Relaxed surfaces of ZrGe2Ga (Cmcm)

Miller indices refer to the conventional cell with roughly a = 3.9 Å, b = 20.2 Å, c = 3.8 Å. A slab's termination, or an adsorbate's site, needn't be the most stable one. Unless it was free, the lattice is the bulk crystal's, which may come from another functional.

A (010) slab with H added as an adsorbate (Ga4Ge8HZr4), relaxed in RPBE with the first 8 atoms held:
17
Lattice="3.8929 3.9005 0 -3.8929 3.9005 0 0 0 22.5643" pbc="T T F"
Ge -0.973 1.95 6.205
Ge -0.973 5.851 6.205
Ga -2.92 3.9 6.34
Ga 0.973 3.9 6.34
Zr -0.973 3.9 8.521
Zr 2.92 3.9 8.521
Ge 0.973 1.95 9.037
Ge 0.973 5.851 9.037
Ge -0.998 1.966 10.951
Ge -0.948 5.867 10.951
Zr -2.92 3.94 11.552
Zr 0.973 3.894 11.627
Ga -1.029 3.603 13.607
Ga 2.976 3.603 13.607
Ge 0.973 1.823 13.779
Ge 0.973 5.736 14.001
H 0.973 1.791 15.342

A (010) slab with H added as an adsorbate (Ga4Ge8HZr4), relaxed in RPBE with the first 8 atoms held:
17
Lattice="3.8929 3.9005 0 -3.8929 3.9005 0 0 0 22.5643" pbc="T T F"
Ge -0.973 1.95 6.205
Ge -0.973 5.851 6.205
Ga -2.92 3.9 6.34
Ga 0.973 3.9 6.34
Zr -0.973 3.9 8.521
Zr 2.92 3.9 8.521
Ge 0.973 1.95 9.037
Ge 0.973 5.851 9.037
Ge -0.973 1.876 10.995
Ge -0.973 5.925 10.995
Zr -2.82 3.9 11.557
Zr 0.874 3.9 11.557
Ge 0.973 1.95 13.622
Ge 0.973 5.851 13.622
Ga 2.92 3.9 13.778
Ga -0.973 3.9 14.003
H -0.973 3.9 15.577

A (010) slab with OH added as an adsorbate (Ga4Ge8HOZr4), relaxed in RPBE with the first 8 atoms held:
18
Lattice="3.8929 3.9005 0 -3.8929 3.9005 0 0 0 22.5643" pbc="T T F"
Ge -0.973 1.95 6.205
Ge -0.973 5.851 6.205
Ga -2.92 3.9 6.34
Ga 0.973 3.9 6.34
Zr -0.973 3.9 8.521
Zr 2.92 3.9 8.521
Ge 0.973 1.95 9.037
Ge 0.973 5.851 9.037
Ge -0.973 2.013 11.002
Ge -0.973 5.803 11.003
Zr -2.99 3.908 11.559
Zr 1.044 3.908 11.559
Ge 0.993 1.95 13.63
Ge 0.953 5.85 13.63
Ga -0.973 3.867 13.808
Ga 2.92 3.913 13.998
O 2.92 4.08 15.847
H 2.92 3.199 16.258

A (010) slab with OH added as an adsorbate (Ga4Ge8HOZr4), relaxed in RPBE with the first 8 atoms held:
18
Lattice="3.8929 3.9005 0 -3.8929 3.9005 0 0 0 22.5643" pbc="T T F"
Ge -0.973 1.95 6.205
Ge -0.973 5.851 6.205
Ga -2.92 3.9 6.34
Ga 0.973 3.9 6.34
Zr -0.973 3.9 8.521
Zr 2.92 3.9 8.521
Ge 0.973 1.95 9.037
Ge 0.973 5.851 9.037
Ge -0.969 1.942 10.943
Ge -0.974 5.89 10.981
Zr -2.897 3.909 11.534
Zr 0.95 3.931 11.634
Ge 0.78 1.857 13.716
Ga 2.897 3.85 13.711
Ga -1.094 3.749 13.797
Ge 0.866 5.855 13.786
O -1.992 4.956 15.24
H -1.314 5.614 15.507
